Relaxed crystal structures

GaSiAsSe (P63mc), relaxed in r2SCAN+rVV10:
{"group": "P6_3mc", "cell": {"a": 3.702, "c": 16.015}, "sites": [["Ga", "2b", "1/3", "2/3", 0.1776], ["Si", "2b", "1/3", "2/3", 0.3272], ["Se", "2b", "1/3", "2/3", 0.6042], ["As", "2b", "1/3", "2/3", 0.8941]]}

GaAlTe2 (P63mc), relaxed in r2SCAN+rVV10:
{"group": "P6_3mc", "cell": {"a": 4.072, "c": 17.16}, "sites": [["Al", "2b", "1/3", "2/3", 0.1745], ["Ga", "2b", "1/3", "2/3", 0.3189], ["Te", "2b", "1/3", "2/3", 0.6012], ["Te", "2b", "1/3", "2/3", 0.893]]}

GaGeAsSe (P63mc), relaxed in r2SCAN+rVV10:
{"group": "P6_3mc", "cell": {"a": 3.757, "c": 16.044}, "sites": [["Ga", "2b", "1/3", "2/3", 0.1745], ["Ge", "2b", "1/3", "2/3", 0.3263], ["Se", "2b", "1/3", "2/3", 0.603], ["As", "2b", "1/3", "2/3", 0.8967]]}

LiTaIrGa (F-43m), relaxed in r2SCAN+rVV10:
{"group": "F-43m", "cell": {"a": 6.1}, "sites": [["Ta", "4a", 0, 0, 0], ["Ga", "4b", 0.5, 0.5, 0.5], ["Ir", "4c", 0.25, 0.25, 0.25], ["Li", "4d", 0.75, 0.75, 0.75]]}

LiWOsGa (F-43m), relaxed in r2SCAN:
{"group": "F-43m", "cell": {"a": 6.04}, "sites": [["W", "4a", 0, 0, 0], ["Ga", "4b", 0.5, 0.5, 0.5], ["Os", "4c", 0.25, 0.25, 0.25], ["Li", "4d", 0.75, 0.75, 0.75]]}

LiTaCoGa (F-43m), relaxed in r2SCAN+rVV10:
{"group": "F-43m", "cell": {"a": 5.854}, "sites": [["Ta", "4a", 0, 0, 0], ["Ga", "4b", 0.5, 0.5, 0.5], ["Co", "4c", 0.25, 0.25, 0.25], ["Li", "4d", 0.75, 0.75, 0.75]]}

MgTaOsGa (F-43m), relaxed in r2SCAN:
{"group": "F-43m", "cell": {"a": 6.268}, "sites": [["Ta", "4a", 0, 0, 0], ["Ga", "4b", 0.5, 0.5, 0.5], ["Os", "4c", 0.25, 0.25, 0.25], ["Mg", "4d", 0.75, 0.75, 0.75]]}

LiNbIrGa (F-43m), relaxed in r2SCAN+rVV10:
{"group": "F-43m", "cell": {"a": 6.11}, "sites": [["Nb", "4a", 0, 0, 0], ["Ga", "4b", 0.5, 0.5, 0.5], ["Ir", "4c", 0.25, 0.25, 0.25], ["Li", "4d", 0.75, 0.75, 0.75]]}

LiNbRhGa (F-43m), relaxed in r2SCAN:
{"group": "F-43m", "cell": {"a": 6.099}, "sites": [["Nb", "4a", 0, 0, 0], ["Ga", "4b", 0.5, 0.5, 0.5], ["Rh", "4c", 0.25, 0.25, 0.25], ["Li", "4d", 0.75, 0.75, 0.75]]}

LiNbCoGa (F-43m), relaxed in r2SCAN:
{"group": "F-43m", "cell": {"a": 5.884}, "sites": [["Nb", "4a", 0, 0, 0], ["Ga", "4b", 0.5, 0.5, 0.5], ["Co", "4c", 0.25, 0.25, 0.25], ["Li", "4d", 0.75, 0.75, 0.75]]}

Li2TaNbIr2Ga2 (R3m), relaxed in r2SCAN+rVV10:
{"group": "R3m", "cell": {"a": 4.317, "c": 21.149}, "sites": [["Ta", "3a", 0, 0, 0], ["Ir", "3a", 0, 0, 0.1246], ["Ga", "3a", 0, 0, 0.2501], ["Li", "3a", 0, 0, 0.3753], ["Nb", "3a", 0, 0, 0.5], ["Ir", "3a", 0, 0, 0.6254], ["Ga", "3a", 0, 0, 0.7499], ["Li", "3a", 0, 0, 0.8746]]}

Li3Ta2NbIr3Ga3 (P3m1), relaxed in r2SCAN:
{"group": "P3m1", "cell": {"a": 4.327, "c": 10.6}, "sites": [["Nb", "1a", 0, 0, 0], ["Ir", "1a", 0, 0, 0.251], ["Ga", "1a", 0, 0, 0.5002], ["Li", "1a", 0, 0, 0.7503], ["Ta", "1c", "2/3", "1/3", 0.3334], ["Ir", "1c", "2/3", "1/3", 0.5833], ["Ga", "1c", "2/3", "1/3", 0.8331], ["Li", "1c", "2/3", "1/3", 0.0828], ["Ta", "1b", "1/3", "2/3", 0.6668], ["Ir", "1b", "1/3", "2/3", 0.9159], ["Ga", "1b", "1/3", "2/3", 0.1668], ["Li", "1b", "1/3", "2/3", 0.4171]]}

Li3Ta2NbIr3Ga3 (P3m1), relaxed in r2SCAN+rVV10:
{"group": "P3m1", "cell": {"a": 4.316, "c": 10.572}, "sites": [["Nb", "1a", 0, 0, 0], ["Ir", "1a", 0, 0, 0.251], ["Ga", "1a", 0, 0, 0.5002], ["Li", "1a", 0, 0, 0.7504], ["Ta", "1c", "2/3", "1/3", 0.3333], ["Ir", "1c", "2/3", "1/3", 0.5833], ["Ga", "1c", "2/3", "1/3", 0.8331], ["Li", "1c", "2/3", "1/3", 0.0827], ["Ta", "1b", "1/3", "2/3", 0.6668], ["Ir", "1b", "1/3", "2/3", 0.9159], ["Ga", "1b", "1/3", "2/3", 0.1668], ["Li", "1b", "1/3", "2/3", 0.4171]]}
